Relaxed surfaces of SbCuTe2 (Pnma)

Miller indices refer to the conventional cell with roughly a = 6.7 Å, b = 4.2 Å, c = 15.9 Å. A slab's termination, or an adsorbate's site, needn't be the most stable one. Unless it was free, the lattice is the bulk crystal's, which may come from another functional.

A (001) slab (4 Cu, 4 Sb and 8 Te atoms), relaxed in r2SCAN:
16
Lattice="4.2821 0 0 0 6.867 0 0 0 27.8862" pbc="T T F"
Te 1.071 6.118 7.198
Te 3.212 2.703 7.92
Cu 1.071 1.495 8.374
Sb 3.212 5.302 8.977
Sb 1.071 1.611 10.927
Te 1.071 4.353 11.524
Cu 3.212 5.107 12.718
Te 3.212 0.787 12.761
Te 3.212 4.221 15.125
Cu 3.212 1.673 15.169
Te 1.071 0.919 16.362
Sb 1.071 5.044 16.959
Sb 3.212 1.868 18.909
Cu 1.071 4.928 19.512
Te 3.212 6.137 19.966
Te 1.071 2.684 20.688

A (015) slab (20 Cu, 20 Sb and 40 Te atoms), relaxed in r2SCAN:
80
Lattice="6.867 0 0 0 26.7099 0 0 0 25.7434" pbc="T T F"
Te 2.6 10.269 7.046
Te 0.834 23.624 7.046
Te 6.037 7.718 7.6
Te 4.263 21.073 7.6
Te 2.507 3.054 7.801
Te 0.926 16.409 7.801
Sb 1.879 0.354 7.984
Sb 5.157 10.42 8.049
Sb 1.555 13.709 7.984
Sb 5.144 23.774 8.049
Te 5.951 0.485 8.223
Te 4.35 13.839 8.223
Cu 1.524 8.365 8.263
Cu 1.91 21.72 8.263
Cu 4.816 2.666 8.622
Cu 5.485 16.02 8.622
Te 2.594 6.667 9.776
Te 0.839 20.021 9.776
Cu 1.803 4.202 9.937
Cu 1.63 17.557 9.937
Te 6.112 4.252 10.052
Te 4.188 17.607 10.052
Sb 5.347 7.008 10.324
Sb 1.561 10.079 10.311
Sb 4.953 20.363 10.324
Sb 1.873 23.434 10.311
Cu 5.086 12.923 10.49
Cu 5.214 26.278 10.49
Te 0.775 12.91 10.68
Te 2.659 26.265 10.68
Te 4.342 10.455 10.901
Te 5.958 23.81 10.901
Te 2.535 3.359 12.252
Te 0.898 16.714 12.252
Te 6.004 0.869 12.601
Cu 1.689 0.963 12.601
Te 4.296 14.224 12.601
Cu 1.745 14.318 12.601
Sb 5.274 3.688 12.884
Sb 1.593 6.61 12.859
Sb 5.026 17.043 12.884
Sb 1.841 19.965 12.859
Cu 5.178 9.334 13.142
Te 0.862 9.429 13.143
Cu 5.122 22.689 13.142
Te 2.571 22.784 13.143
Te 4.332 6.939 13.491
Te 5.969 20.293 13.491
Te 0.909 13.198 14.842
Te 2.525 26.553 14.842
Te 4.208 10.742 15.063
Te 6.092 24.097 15.063
Cu 1.653 10.729 15.253
Cu 1.781 24.084 15.253
Sb 5.306 0.219 15.432
Sb 1.52 3.29 15.419
Sb 4.994 13.574 15.432
Sb 1.914 16.645 15.419
Te 0.755 6.046 15.691
Te 2.679 19.401 15.691
Cu 5.064 6.096 15.806
Cu 5.237 19.451 15.806
Te 4.273 3.631 15.968
Te 6.028 16.986 15.968
Cu 2.051 7.632 17.121
Cu 1.382 20.987 17.121
Cu 5.343 1.933 17.481
Te 0.916 9.813 17.52
Cu 4.957 15.287 17.481
Te 2.517 23.168 17.52
Sb 1.723 13.233 17.694
Sb 1.71 26.588 17.694
Sb 4.988 9.943 17.759
Sb 5.312 23.298 17.759
Te 4.36 7.244 17.942
Te 5.941 20.599 17.942
Te 0.83 2.58 18.144
Te 2.604 15.935 18.144
Te 4.267 0.028 18.697
Te 6.033 13.383 18.697
